Relaxed structures from a DFT study of an adatom of Ti on free-standing monolayer phosphorene

They can include metastable forms and reference structures, such as a clean host or a free molecule. Learned potentials proposed many of the starting structures, and made any amorphous part.

A slab (P144Ti, charge +2, net moment 2 μB), relaxed in r2SCAN+rVV10:
145
Lattice="19.7268 0 0 0 27.5215 0 0 0 18" pbc="T T F"
P 0 4.194 7.14
P 1.65 2.73 7.171
P 18.077 2.73 7.171
P 0 27.003 7.235
P 4.941 2.708 7.302
P 8.224 2.704 7.347
P 11.503 2.704 7.348
P 14.786 2.707 7.302
P 3.304 4.189 7.279
P 6.587 4.179 7.329
P 9.864 4.174 7.349
P 13.141 4.179 7.329
P 16.423 4.189 7.28
P 1.681 25.581 7.34
P 18.046 25.581 7.34
P 1.641 7.313 7.355
P 4.927 7.293 7.379
P 8.219 7.296 7.381
P 11.508 7.296 7.381
P 14.8 7.293 7.379
P 18.086 7.314 7.355
P 0 8.785 7.379
P 3.292 8.772 7.39
P 6.572 8.76 7.402
P 9.864 8.763 7.4
P 13.155 8.76 7.402
P 16.435 8.772 7.391
P 1.645 11.884 7.422
P 4.931 11.879 7.426
P 8.218 11.876 7.429
P 11.509 11.876 7.429
P 14.796 11.879 7.426
P 18.082 11.884 7.422
P 6.576 13.344 7.433
P 9.864 13.339 7.434
P 13.151 13.344 7.433
P 0 13.353 7.425
P 3.29 13.351 7.428
P 16.437 13.351 7.427
P 1.645 16.465 7.433
P 4.934 16.466 7.437
P 8.22 16.468 7.44
P 11.506 16.468 7.44
P 14.793 16.466 7.437
P 18.082 16.465 7.433
P 0 17.934 7.432
P 3.289 17.934 7.434
P 6.577 17.934 7.44
P 9.863 17.934 7.441
P 13.15 17.934 7.44
P 16.438 17.934 7.434
P 1.65 21.042 7.418
P 4.939 21.049 7.431
P 14.789 21.049 7.431
P 18.077 21.042 7.418
P 8.221 21.066 7.438
P 11.506 21.066 7.437
P 0 22.507 7.408
P 3.293 22.513 7.419
P 6.573 22.527 7.429
P 9.863 22.531 7.435
P 13.154 22.527 7.429
P 16.434 22.513 7.419
P 8.218 25.649 7.409
P 11.51 25.649 7.409
P 4.927 25.658 7.409
P 14.8 25.658 7.408
P 3.271 27.112 7.377
P 6.575 27.119 7.391
P 9.864 27.114 7.391
P 13.152 27.12 7.391
P 16.456 27.112 7.377
P 0 0.345 9.309
P 1.557 1.889 9.264
P 18.169 1.889 9.264
P 0 4.972 9.272
P 4.928 1.934 9.412
P 14.799 1.933 9.412
P 3.276 4.955 9.394
P 6.575 4.972 9.434
P 9.863 4.983 9.449
P 13.152 4.972 9.433
P 16.452 4.955 9.394
P 1.647 6.437 9.432
P 18.08 6.437 9.432
P 9.864 0.441 9.474
P 3.269 0.481 9.463
P 6.563 0.451 9.47
P 13.164 0.45 9.47
P 16.458 0.481 9.462
P 8.218 1.909 9.452
P 11.51 1.909 9.453
P 4.922 6.429 9.458
P 8.215 6.446 9.463
P 11.512 6.446 9.463
P 14.806 6.429 9.458
P 0 9.576 9.482
P 3.283 9.571 9.491
P 6.571 9.568 9.501
P 9.864 9.567 9.501
P 13.156 9.567 9.501
P 16.444 9.572 9.492
P 1.644 11.046 9.507
P 4.929 11.038 9.512
P 8.218 11.033 9.514
P 11.509 11.033 9.514
P 14.797 11.039 9.511
P 18.084 11.046 9.507
P 0 14.17 9.518
P 3.287 14.169 9.521
P 6.574 14.168 9.526
P 9.864 14.167 9.526
P 13.153 14.168 9.525
P 16.44 14.169 9.521
P 1.644 15.64 9.523
P 4.932 15.637 9.527
P 8.22 15.633 9.529
P 11.507 15.633 9.529
P 14.796 15.637 9.527
P 18.083 15.64 9.523
P 0 18.76 9.521
P 3.287 18.762 9.524
P 6.577 18.764 9.53
P 9.864 18.771 9.529
P 13.15 18.764 9.529
P 16.44 18.762 9.524
P 1.643 20.231 9.514
P 4.932 20.231 9.525
P 8.218 20.234 9.529
P 11.509 20.234 9.529
P 14.795 20.231 9.524
P 18.084 20.232 9.514
P 0 23.349 9.49
P 3.286 23.356 9.504
P 6.571 23.372 9.515
P 9.863 23.375 9.521
P 13.156 23.372 9.514
P 16.441 23.356 9.504
P 1.639 24.821 9.455
P 4.922 24.836 9.502
P 8.216 24.84 9.507
P 11.512 24.839 9.507
P 14.805 24.836 9.502
P 18.088 24.821 9.454
Ti -0.001 3.072 10.86

A slab (P144Ti, charge +1, net moment 3 μB), relaxed in r2SCAN+rVV10:
145
Lattice="19.7268 0 0 0 27.5215 0 0 0 18" pbc="T T F"
P 18.083 25.622 7.144
P 0.008 27.085 7.174
P 16.431 27.085 7.175
P 18.083 2.82 7.255
P 1.662 25.627 7.287
P 4.945 25.635 7.339
P 11.494 25.635 7.341
P 14.776 25.626 7.286
P 3.3 27.109 7.313
P 13.139 27.109 7.313
P 1.628 2.712 7.393
P 4.933 2.698 7.41
P 8.22 2.703 7.409
P 11.508 2.696 7.411
P 14.813 2.711 7.395
P 0.035 4.24 7.366
P 3.286 4.163 7.429
P 6.575 4.173 7.429
P 9.866 4.172 7.429
P 13.153 4.162 7.43
P 16.405 4.241 7.366
P 1.649 21.038 7.415
P 4.93 21.05 7.425
P 8.22 21.046 7.423
P 11.509 21.049 7.426
P 14.791 21.039 7.415
P 18.083 21.027 7.404
P 3.285 22.517 7.397
P 6.576 22.518 7.4
P 9.864 22.518 7.401
P 13.154 22.517 7.398
P 16.442 22.497 7.373
P 19.724 22.497 7.373
P 8.22 25.638 7.362
P 6.582 27.114 7.36
P 9.858 27.114 7.361
P 1.651 7.305 7.461
P 4.931 7.29 7.468
P 8.22 7.286 7.472
P 11.509 7.29 7.468
P 14.789 7.305 7.462
P 18.083 7.313 7.453
P 0.006 8.775 7.464
P 3.296 8.77 7.474
P 6.578 8.756 7.481
P 9.863 8.756 7.481
P 13.144 8.77 7.475
P 16.433 8.775 7.464
P 1.647 11.882 7.49
P 4.935 11.88 7.494
P 8.22 11.879 7.494
P 11.505 11.88 7.494
P 14.793 11.882 7.491
P 18.083 11.883 7.488
P 0.002 13.35 7.489
P 3.292 13.35 7.492
P 6.578 13.35 7.494
P 9.862 13.35 7.495
P 13.148 13.35 7.493
P 16.437 13.35 7.489
P 1.647 16.461 7.478
P 4.934 16.466 7.48
P 8.22 16.469 7.482
P 11.506 16.466 7.481
P 14.792 16.46 7.478
P 18.083 16.46 7.476
P 0.002 17.927 7.467
P 3.288 17.933 7.469
P 6.575 17.938 7.47
P 9.864 17.938 7.471
P 13.151 17.933 7.469
P 16.438 17.927 7.468
P 16.522 0.4 9.269
P 19.645 0.401 9.268
P 18.083 1.939 9.325
P 18.083 24.846 9.279
P 3.285 0.36 9.422
P 13.156 0.359 9.423
P 0.003 23.382 9.444
P 16.436 23.383 9.444
P 4.932 24.846 9.444
P 11.507 24.845 9.445
P 1.632 24.864 9.402
P 14.807 24.864 9.402
P 6.575 0.381 9.465
P 9.864 0.382 9.466
P 1.625 1.811 9.472
P 4.921 1.844 9.485
P 11.52 1.843 9.487
P 14.816 1.811 9.473
P 8.22 1.856 9.489
P 3.281 4.972 9.526
P 6.573 4.967 9.53
P 9.867 4.966 9.531
P 13.159 4.972 9.527
P 16.443 4.989 9.484
P 19.724 4.99 9.484
P 4.93 6.439 9.548
P 11.51 6.438 9.549
P 1.645 6.453 9.54
P 14.795 6.452 9.541
P 18.083 6.46 9.529
P 0 18.778 9.546
P 3.288 18.784 9.548
P 13.152 18.784 9.549
P 16.439 18.778 9.546
P 18.083 20.247 9.511
P 1.641 20.251 9.52
P 4.929 20.257 9.528
P 8.22 20.258 9.527
P 11.51 20.257 9.528
P 14.798 20.251 9.52
P 3.278 23.389 9.469
P 6.571 23.369 9.478
P 9.867 23.368 9.479
P 13.162 23.389 9.471
P 8.22 24.836 9.462
P 8.22 6.437 9.553
P 0.001 9.581 9.56
P 3.29 9.58 9.569
P 6.576 9.574 9.574
P 9.864 9.574 9.574
P 13.15 9.58 9.57
P 16.439 9.581 9.561
P 1.646 11.05 9.576
P 4.935 11.049 9.581
P 8.22 11.044 9.581
P 11.505 11.049 9.581
P 14.794 11.05 9.576
P 18.083 11.05 9.573
P 0.001 14.178 9.577
P 3.29 14.18 9.579
P 6.577 14.182 9.581
P 9.862 14.182 9.582
P 13.15 14.18 9.58
P 16.439 14.178 9.577
P 1.645 15.649 9.571
P 14.795 15.649 9.572
P 18.083 15.648 9.569
P 4.933 15.652 9.574
P 8.22 15.654 9.575
P 11.507 15.652 9.575
P 6.575 18.787 9.55
P 9.864 18.787 9.551
Ti 18.085 26.75 10.856

A slab (P144Ti, charge +1, net moment 1 μB), relaxed in r2SCAN+rVV10:
145
Lattice="19.7268 0 0 0 27.5215 0 0 0 18" pbc="T T F"
P 18.082 25.63 7.127
P 0.01 27.088 7.165
P 16.429 27.088 7.167
P 1.67 25.629 7.301
P 14.769 25.629 7.304
P 18.083 2.774 7.355
P 4.951 25.639 7.384
P 8.22 25.641 7.416
P 11.489 25.639 7.389
P 3.307 27.115 7.352
P 6.586 27.12 7.416
P 9.855 27.119 7.418
P 13.132 27.115 7.354
P 1.625 2.696 7.485
P 4.932 2.699 7.49
P 8.22 2.709 7.49
P 11.507 2.699 7.492
P 14.815 2.696 7.488
P 0.018 4.208 7.48
P 3.277 4.155 7.532
P 6.572 4.178 7.523
P 9.868 4.178 7.524
P 13.163 4.154 7.535
P 16.422 4.207 7.482
P 8.22 21.042 7.5
P 11.514 21.05 7.506
P 18.083 21.048 7.49
P 1.638 21.057 7.502
P 4.926 21.05 7.503
P 14.801 21.057 7.505
P 3.284 22.523 7.465
P 6.576 22.515 7.467
P 9.864 22.515 7.468
P 13.155 22.523 7.469
P 16.448 22.521 7.455
P 19.718 22.521 7.453
P 1.647 7.295 7.578
P 4.929 7.284 7.587
P 8.22 7.281 7.591
P 11.511 7.284 7.588
P 14.792 7.295 7.58
P 18.083 7.301 7.574
P 6.576 8.75 7.604
P 9.864 8.75 7.605
P 0.004 8.765 7.589
P 3.292 8.761 7.598
P 13.148 8.761 7.6
P 16.435 8.765 7.59
P 1.646 11.878 7.614
P 4.934 11.876 7.619
P 8.22 11.875 7.62
P 11.506 11.876 7.621
P 14.793 11.878 7.616
P 18.083 11.878 7.612
P 0.001 13.346 7.61
P 3.291 13.346 7.613
P 6.578 13.345 7.617
P 9.863 13.346 7.618
P 13.149 13.346 7.616
P 16.438 13.346 7.611
P 1.645 16.463 7.586
P 4.932 16.467 7.589
P 8.22 16.469 7.591
P 11.508 16.467 7.591
P 14.794 16.463 7.588
P 18.083 16.463 7.585
P 0.001 17.931 7.568
P 3.286 17.935 7.568
P 6.575 17.937 7.571
P 9.865 17.937 7.573
P 13.154 17.935 7.572
P 16.438 17.931 7.569
P 16.509 0.34 9.297
P 19.659 0.34 9.294
P 18.083 24.935 9.312
P 1.637 24.9 9.429
P 14.803 24.9 9.432
P 3.29 0.333 9.474
P 13.15 0.334 9.476
P 6.577 0.371 9.528
P 9.862 0.371 9.529
P 18.084 1.873 9.46
P 3.271 23.415 9.528
P 6.569 23.378 9.539
P 9.869 23.377 9.54
P 13.169 23.414 9.532
P 16.453 23.449 9.516
P 19.713 23.448 9.513
P 8.219 24.842 9.517
P 4.935 24.86 9.492
P 11.504 24.859 9.497
P 1.614 1.768 9.552
P 4.917 1.827 9.556
P 8.219 1.847 9.563
P 11.522 1.827 9.559
P 14.826 1.767 9.555
P 3.278 4.951 9.633
P 6.572 4.951 9.632
P 9.867 4.951 9.633
P 13.162 4.952 9.635
P 16.447 4.964 9.602
P 19.72 4.964 9.601
P 18.083 6.437 9.649
P -0.002 18.799 9.641
P 3.283 18.802 9.642
P 6.573 18.802 9.645
P 9.865 18.802 9.646
P 13.156 18.803 9.645
P 16.442 18.799 9.643
P 1.638 20.272 9.609
P 4.928 20.273 9.611
P 8.219 20.272 9.611
P 11.511 20.272 9.614
P 14.802 20.272 9.612
P 18.084 20.269 9.6
P 1.639 6.428 9.652
P 4.926 6.421 9.662
P 8.22 6.421 9.667
P 11.514 6.421 9.664
P 14.801 6.428 9.654
P 0 9.574 9.685
P 3.288 9.572 9.693
P 6.574 9.567 9.697
P 9.865 9.567 9.698
P 13.152 9.572 9.695
P 16.44 9.574 9.687
P 1.644 11.043 9.7
P 4.933 11.041 9.705
P 8.22 11.037 9.706
P 11.506 11.041 9.707
P 14.796 11.044 9.702
P 18.083 11.044 9.698
P 0 14.185 9.694
P 3.288 14.186 9.697
P 6.576 14.189 9.7
P 9.863 14.189 9.701
P 13.151 14.186 9.7
P 16.44 14.185 9.695
P 1.644 15.656 9.682
P 4.931 15.659 9.686
P 8.219 15.661 9.688
P 11.508 15.659 9.688
P 14.796 15.656 9.685
P 18.084 15.655 9.681
Ti 18.086 26.813 10.873

A slab (P144Ti, net moment 2 μB), relaxed in r2SCAN+rVV10:
145
Lattice="19.7268 0 0 0 27.5215 0 0 0 18" pbc="T T F"
P 0 27.118 7.095
P 1.63 25.651 7.158
P 18.096 25.651 7.159
P 0 22.447 7.282
P 4.934 25.639 7.333
P 14.794 25.639 7.333
P 3.284 27.11 7.296
P 16.443 27.11 7.297
P 1.635 2.7 7.409
P 4.92 2.698 7.433
P 8.217 2.708 7.433
P 11.51 2.708 7.433
P 14.807 2.698 7.435
P 18.092 2.7 7.41
P 1.665 21.015 7.425
P 18.062 21.015 7.425
P 3.259 22.539 7.443
P 9.864 22.523 7.446
P 16.468 22.54 7.444
P 8.223 25.634 7.385
P 11.504 25.634 7.385
P 6.582 27.11 7.36
P 9.864 27.107 7.385
P 13.145 27.109 7.36
P 0 4.173 7.456
P 3.277 4.168 7.464
P 6.564 4.168 7.467
P 9.864 4.179 7.462
P 13.163 4.168 7.468
P 16.45 4.167 7.465
P 1.642 7.292 7.516
P 4.926 7.289 7.519
P 8.217 7.288 7.52
P 11.511 7.288 7.521
P 14.8 7.289 7.52
P 18.084 7.292 7.516
P 0 8.76 7.537
P 3.285 8.761 7.537
P 6.572 8.757 7.537
P 9.864 8.754 7.536
P 13.155 8.757 7.538
P 16.442 8.761 7.538
P 1.645 16.463 7.533
P 4.932 16.465 7.539
P 8.218 16.477 7.54
P 11.509 16.477 7.541
P 14.795 16.465 7.539
P 18.082 16.463 7.533
P 0 17.929 7.505
P 3.289 17.932 7.513
P 6.569 17.942 7.524
P 9.864 17.945 7.528
P 13.158 17.942 7.524
P 16.438 17.932 7.514
P 4.913 21.081 7.484
P 8.212 21.059 7.475
P 11.515 21.059 7.475
P 14.814 21.082 7.485
P 6.57 22.534 7.451
P 13.157 22.535 7.452
P 1.643 11.879 7.554
P 4.93 11.879 7.556
P 8.219 11.879 7.556
P 11.508 11.879 7.556
P 14.796 11.879 7.557
P 18.084 11.879 7.555
P 0 13.348 7.553
P 3.286 13.348 7.554
P 6.575 13.348 7.557
P 9.864 13.349 7.556
P 13.152 13.348 7.558
P 16.44 13.348 7.555
P 0 0.306 9.332
P 1.516 24.875 9.324
P 18.211 24.875 9.325
P 3.261 0.33 9.427
P 16.466 0.33 9.428
P 0 23.294 9.403
P 4.918 24.885 9.447
P 14.809 24.885 9.448
P 6.573 0.37 9.465
P 9.863 0.385 9.484
P 13.154 0.37 9.465
P 1.623 1.797 9.488
P 4.905 1.81 9.499
P 8.211 1.848 9.504
P 11.515 1.848 9.505
P 14.822 1.81 9.5
P 18.104 1.797 9.489
P 6.554 23.4 9.519
P 9.863 23.381 9.52
P 13.173 23.4 9.52
P 3.236 23.464 9.516
P 16.491 23.464 9.517
P 8.216 24.853 9.491
P 11.51 24.853 9.492
P 0 4.956 9.572
P 3.28 4.956 9.572
P 6.569 4.958 9.57
P 9.863 4.96 9.567
P 13.157 4.958 9.571
P 16.447 4.956 9.573
P 1.639 6.429 9.595
P 4.924 6.427 9.595
P 8.216 6.428 9.595
P 11.511 6.428 9.595
P 14.803 6.427 9.596
P 18.088 6.429 9.596
P 0 9.572 9.637
P 3.286 9.572 9.634
P 6.574 9.57 9.631
P 9.863 9.568 9.63
P 13.153 9.57 9.632
P 16.441 9.572 9.635
P 1.643 11.043 9.643
P 4.93 11.042 9.642
P 8.22 11.04 9.64
P 11.507 11.04 9.64
P 14.797 11.042 9.642
P 18.084 11.043 9.644
P 0 14.184 9.642
P 3.285 14.185 9.641
P 6.576 14.185 9.642
P 9.863 14.189 9.64
P 13.151 14.185 9.642
P 16.442 14.185 9.642
P 1.642 15.656 9.634
P 4.93 15.654 9.634
P 8.218 15.658 9.633
P 11.509 15.658 9.633
P 14.796 15.654 9.634
P 18.085 15.656 9.635
P 0 18.789 9.588
P 3.277 18.798 9.59
P 6.567 18.803 9.6
P 9.863 18.802 9.603
P 13.16 18.803 9.6
P 16.449 18.798 9.591
P 1.633 20.266 9.556
P 4.918 20.272 9.58
P 8.215 20.27 9.577
P 11.512 20.27 9.577
P 14.809 20.272 9.58
P 18.094 20.266 9.556
Ti 0.001 26.002 10.905

A slab (P144Ti, net moment 2 μB), relaxed in r2SCAN+rVV10:
145
Lattice="19.7268 0 0 0 27.5215 0 0 0 18" pbc="T T F"
P 1.797 3.026 7.119
P 4.969 2.875 7.458
P 19.691 4.243 7.453
P 3.434 4.491 7.453
P 8.252 2.758 7.594
P 6.658 4.282 7.588
P 18.14 2.634 7.685
P 11.517 2.72 7.683
P 14.774 2.665 7.707
P 16.468 4.091 7.695
P 9.903 4.217 7.659
P 13.167 4.187 7.683
P 3.281 26.99 7.708
P 6.543 27.01 7.699
P 1.652 7.346 7.82
P 14.825 7.322 7.837
P 4.971 7.391 7.802
P 8.244 7.395 7.792
P 11.53 7.367 7.805
P 4.917 25.514 7.834
P 9.86 27.036 7.777
P 18.108 7.306 7.86
P 0 8.797 7.907
P 3.295 8.82 7.9
P 13.194 8.81 7.903
P 16.474 8.778 7.933
P 6.603 8.869 7.896
P 9.896 8.852 7.886
P 8.211 25.569 7.854
P 11.511 25.573 7.915
P 13.151 27.046 7.897
P 1.65 11.907 8.049
P 4.937 11.909 8.04
P 8.232 11.913 8.041
P 11.525 11.909 8.039
P 14.812 11.903 8.048
P 6.562 22.486 8.043
P 9.848 22.485 8.048
P 1.56 25.639 8.015
P 14.814 25.61 8.042
P 18.091 11.904 8.054
P 0.006 13.371 8.093
P 3.292 13.375 8.088
P 6.582 13.376 8.084
P 9.878 13.377 8.083
P 13.17 13.373 8.087
P 16.451 13.373 8.094
P 1.638 16.469 8.144
P 4.926 16.465 8.137
P 8.215 16.461 8.133
P 11.505 16.459 8.135
P 14.795 16.468 8.143
P 18.081 16.47 8.147
P 3.283 17.934 8.142
P 6.571 17.93 8.134
P 9.86 17.927 8.135
P 13.146 17.93 8.142
P 1.618 21.037 8.121
P 4.91 21.029 8.095
P 8.204 21.018 8.092
P 11.495 21.023 8.104
P 14.779 21.014 8.116
P 18.072 21.042 8.14
P 3.264 22.499 8.075
P 13.141 22.488 8.077
P 16.414 22.494 8.12
P 19.708 22.516 8.121
P 18.083 25.62 8.114
P 16.445 27.083 8.052
P 16.437 17.937 8.152
P 19.722 17.939 8.153
P 19.706 27.152 8.292
P 1.615 1.891 8.97
P 3.246 0.638 9.603
P 4.915 2.038 9.552
P 0.074 4.843 9.609
P 3.334 4.934 9.643
P 6.5 0.529 9.69
P 8.179 1.941 9.683
P 6.616 4.978 9.729
P 9.806 0.473 9.803
P 11.44 1.94 9.793
P 14.677 1.983 9.836
P 16.449 4.88 9.797
P 9.878 4.983 9.774
P 13.154 4.954 9.796
P 1.675 6.364 9.84
P 4.961 6.425 9.829
P 11.528 6.439 9.846
P 8.243 6.455 9.829
P 13.075 0.486 9.92
P 18.054 1.889 9.875
P 18.129 6.301 9.886
P 14.83 6.382 9.875
P 0.015 9.527 10.031
P 3.301 9.533 10.03
P 9.884 9.546 10.022
P 13.172 9.531 10.032
P 6.599 9.552 10.031
P 4.919 24.883 9.991
P 8.196 24.886 9.997
P 11.478 24.86 10.044
P 16.33 0.558 10.081
P 16.457 9.525 10.051
P 1.655 11 10.104
P 4.942 11.009 10.098
P 8.244 11.024 10.101
P 11.533 11.008 10.095
P 14.815 10.999 10.105
P 18.098 10.996 10.11
P 3.296 23.392 10.133
P 6.561 23.413 10.089
P 9.826 23.404 10.097
P 13.108 23.375 10.141
P 14.77 24.823 10.146
P 1.649 24.861 10.112
P 6.578 14.149 10.192
P 9.869 14.148 10.191
P 13.157 14.149 10.195
P 0.004 14.151 10.199
P 3.291 14.151 10.195
P 16.443 14.152 10.2
P 1.647 15.623 10.224
P 4.934 15.622 10.219
P 8.223 15.619 10.215
P 11.511 15.62 10.217
P 14.798 15.623 10.224
P 18.086 15.623 10.227
P 3.283 18.77 10.227
P 6.566 18.77 10.217
P 9.851 18.764 10.22
P 13.134 18.757 10.228
P 16.428 18.763 10.239
P 19.721 18.767 10.24
P 1.638 20.239 10.22
P 4.924 20.244 10.2
P 8.21 20.239 10.198
P 11.493 20.235 10.208
P 14.777 20.228 10.218
P 18.073 20.235 10.234
P 16.387 23.311 10.203
P -0.001 23.379 10.194
P 18.028 24.796 10.182
P 19.413 0.278 10.435
Ti 0.43 2.619 10.881

A slab (P144Ti, net moment 4 μB), relaxed in r2SCAN+rVV10:
145
Lattice="19.7268 0 0 0 27.5215 0 0 0 18" pbc="T T F"
P 1.638 2.73 7.148
P 0 4.204 7.136
P 18.088 2.731 7.151
P -0.001 27.01 7.233
P 4.933 2.71 7.278
P 8.224 2.704 7.315
P 11.505 2.704 7.318
P 14.795 2.71 7.284
P 3.293 4.189 7.253
P 6.582 4.178 7.299
P 9.864 4.179 7.318
P 13.146 4.178 7.304
P 16.434 4.189 7.26
P 1.636 7.314 7.349
P 1.674 25.585 7.332
P 18.051 25.585 7.335
P 4.924 7.3 7.361
P 8.219 7.299 7.359
P 11.509 7.298 7.362
P 14.804 7.299 7.367
P 18.09 7.314 7.352
P -0.001 8.788 7.382
P 3.287 8.776 7.379
P 6.571 8.765 7.387
P 9.864 8.77 7.384
P 13.157 8.764 7.392
P 16.439 8.776 7.384
P 1.641 11.888 7.435
P 4.93 11.886 7.431
P 8.218 11.881 7.431
P 11.509 11.881 7.433
P 14.796 11.886 7.436
P 18.085 11.888 7.437
P 9.864 13.349 7.445
P -0.001 13.358 7.449
P 3.286 13.355 7.447
P 6.576 13.353 7.445
P 13.151 13.353 7.448
P 1.646 21.042 7.434
P 4.936 21.046 7.438
P 14.791 21.046 7.442
P 18.08 21.042 7.436
P 8.221 21.057 7.44
P 11.506 21.057 7.442
P -0.001 22.508 7.416
P 3.29 22.511 7.422
P 6.574 22.523 7.423
P 9.864 22.528 7.428
P 13.153 22.523 7.427
P 16.436 22.511 7.425
P 8.216 25.645 7.383
P 11.511 25.645 7.385
P 4.925 25.656 7.382
P 14.802 25.655 7.386
P 3.267 27.11 7.355
P 6.573 27.118 7.363
P 9.864 27.114 7.36
P 13.154 27.118 7.367
P 16.459 27.11 7.359
P 16.44 13.355 7.451
P 1.643 16.466 7.462
P 4.932 16.467 7.46
P 8.221 16.467 7.46
P 11.506 16.467 7.462
P 14.795 16.467 7.464
P 18.083 16.466 7.464
P -0.001 17.935 7.462
P 3.287 17.934 7.46
P 6.577 17.935 7.459
P 9.864 17.937 7.459
P 13.15 17.935 7.462
P 16.439 17.934 7.463
P 0 0.369 9.308
P 1.569 1.903 9.256
P 18.158 1.902 9.259
P 0.001 4.975 9.286
P 9.863 0.44 9.44
P 3.271 0.475 9.44
P 6.559 0.454 9.441
P 13.167 0.454 9.444
P 16.456 0.475 9.445
P 4.924 1.936 9.391
P 8.217 1.911 9.419
P 11.509 1.911 9.422
P 14.802 1.936 9.397
P 3.275 4.944 9.378
P 16.454 4.944 9.385
P 6.572 4.97 9.405
P 9.863 4.979 9.419
P 13.155 4.97 9.41
P 1.656 6.441 9.426
P 4.916 6.424 9.437
P 8.214 6.444 9.436
P 11.513 6.444 9.439
P 14.811 6.423 9.443
P 18.074 6.441 9.428
P 0.001 9.569 9.494
P 3.287 9.563 9.487
P 6.572 9.559 9.491
P 9.863 9.56 9.488
P 13.155 9.559 9.496
P 16.441 9.563 9.492
P 1.646 11.036 9.517
P 4.931 11.032 9.512
P 8.217 11.028 9.511
P 11.508 11.028 9.513
P 14.796 11.032 9.517
P 18.082 11.036 9.519
P 0.001 14.168 9.548
P 3.289 14.166 9.544
P 6.575 14.164 9.541
P 9.863 14.163 9.541
P 13.151 14.164 9.545
P 16.438 14.167 9.548
P 4.933 15.637 9.549
P 8.22 15.634 9.548
P 3.29 18.77 9.548
P 6.577 18.77 9.546
P 9.863 18.774 9.546
P 13.149 18.77 9.549
P 1.645 20.239 9.536
P 4.934 20.241 9.537
P 8.218 20.244 9.537
P 11.507 20.244 9.539
P 14.793 20.24 9.541
P 18.083 20.239 9.538
P 0.001 23.365 9.495
P 3.29 23.369 9.502
P 6.57 23.381 9.502
P 9.863 23.381 9.508
P 13.156 23.381 9.506
P 16.438 23.369 9.505
P 1.642 24.834 9.454
P 4.924 24.85 9.483
P 8.215 24.85 9.485
P 11.51 24.849 9.487
P 14.802 24.849 9.488
P 18.085 24.833 9.457
P 1.646 15.636 9.553
P 11.506 15.634 9.55
P 14.794 15.637 9.553
P 18.082 15.637 9.555
P 0.001 18.77 9.55
P 16.438 18.77 9.551
Ti 0 3.063 10.864

A slab (P144Ti, net moment 2 μB), relaxed in HSE06:
145
Lattice="19.7035 0 0 0 27.4992 0 0 0 18" pbc="T T F"
P 0 27.094 7.084
P 0 22.44 7.244
P 1.624 25.629 7.151
P 18.079 25.629 7.152
P 4.927 25.619 7.318
P 14.777 25.619 7.317
P 3.277 27.086 7.283
P 6.574 27.088 7.347
P 13.129 27.088 7.346
P 16.426 27.086 7.282
P 1.633 2.688 7.395
P 4.915 2.689 7.42
P 8.208 2.702 7.42
P 11.495 2.702 7.42
P 14.788 2.69 7.419
P 18.07 2.688 7.395
P 0 4.162 7.439
P 3.274 4.157 7.449
P 9.852 4.172 7.448
P 16.43 4.156 7.448
P 1.666 21.008 7.391
P 18.038 21.008 7.392
P 3.256 22.534 7.423
P 6.564 22.524 7.431
P 9.852 22.512 7.427
P 13.14 22.524 7.431
P 16.448 22.534 7.424
P 8.213 25.614 7.37
P 11.491 25.614 7.37
P 9.852 27.086 7.372
P 6.556 4.161 7.453
P 13.147 4.161 7.453
P 1.641 7.28 7.493
P 4.922 7.278 7.498
P 8.207 7.277 7.501
P 11.496 7.277 7.501
P 14.781 7.278 7.498
P 18.063 7.28 7.493
P 0 8.749 7.51
P 3.282 8.748 7.511
P 6.565 8.745 7.513
P 9.852 8.744 7.514
P 13.138 8.745 7.513
P 16.421 8.749 7.511
P 1.642 11.867 7.52
P 4.926 11.867 7.524
P 8.21 11.867 7.526
P 11.493 11.867 7.526
P 14.777 11.867 7.524
P 18.062 11.867 7.52
P 0 13.335 7.515
P 3.284 13.335 7.518
P 6.568 13.336 7.524
P 9.852 13.337 7.524
P 13.135 13.336 7.523
P 16.42 13.335 7.518
P 1.644 16.453 7.492
P 4.928 16.455 7.501
P 8.209 16.466 7.507
P 11.495 16.466 7.507
P 14.775 16.455 7.501
P 18.059 16.453 7.492
P 0 17.919 7.465
P 3.286 17.922 7.475
P 6.564 17.931 7.49
P 9.852 17.934 7.496
P 13.14 17.931 7.49
P 16.417 17.922 7.475
P 8.203 21.049 7.451
P 11.501 21.049 7.451
P 4.907 21.075 7.458
P 14.797 21.075 7.458
P 0 0.295 9.311
P 1.504 24.85 9.305
P 18.2 24.85 9.305
P 3.256 0.326 9.399
P 16.447 0.326 9.398
P 6.565 0.366 9.44
P 13.139 0.366 9.439
P 0 23.26 9.355
P 4.91 24.868 9.419
P 14.794 24.868 9.419
P 9.852 0.382 9.459
P 1.617 1.788 9.459
P 4.898 1.805 9.473
P 8.202 1.844 9.48
P 11.502 1.844 9.48
P 14.805 1.805 9.472
P 18.086 1.788 9.459
P 0 4.949 9.538
P 3.276 4.95 9.541
P 16.428 4.95 9.541
P 6.562 4.953 9.542
P 9.852 4.955 9.54
P 13.142 4.953 9.541
P 0 18.775 9.533
P 3.272 18.784 9.539
P 16.431 18.784 9.539
P 1.631 20.253 9.505
P 4.912 20.256 9.537
P 8.205 20.254 9.538
P 11.499 20.254 9.538
P 14.791 20.256 9.537
P 18.072 20.253 9.505
P 3.226 23.449 9.485
P 6.544 23.383 9.489
P 9.852 23.364 9.491
P 13.159 23.383 9.489
P 16.477 23.449 9.485
P 8.206 24.835 9.464
P 11.498 24.835 9.464
P 1.637 6.422 9.56
P 4.918 6.42 9.563
P 8.206 6.422 9.565
P 11.497 6.422 9.565
P 14.786 6.42 9.562
P 18.066 6.422 9.559
P 0 9.566 9.592
P 3.282 9.565 9.593
P 6.566 9.564 9.593
P 9.852 9.562 9.593
P 13.137 9.564 9.593
P 16.422 9.565 9.592
P 1.641 11.036 9.597
P 4.924 11.035 9.598
P 8.21 11.033 9.599
P 11.494 11.033 9.599
P 14.779 11.035 9.598
P 18.063 11.036 9.596
P 0 14.175 9.588
P 3.281 14.176 9.59
P 6.568 14.175 9.595
P 9.852 14.178 9.594
P 13.136 14.175 9.595
P 16.422 14.176 9.59
P 1.64 15.646 9.579
P 4.925 15.644 9.584
P 8.208 15.647 9.586
P 11.495 15.647 9.586
P 14.779 15.644 9.584
P 18.063 15.646 9.579
P 6.558 18.788 9.554
P 9.852 18.786 9.56
P 13.146 18.788 9.554
Ti 0.001 25.988 10.916
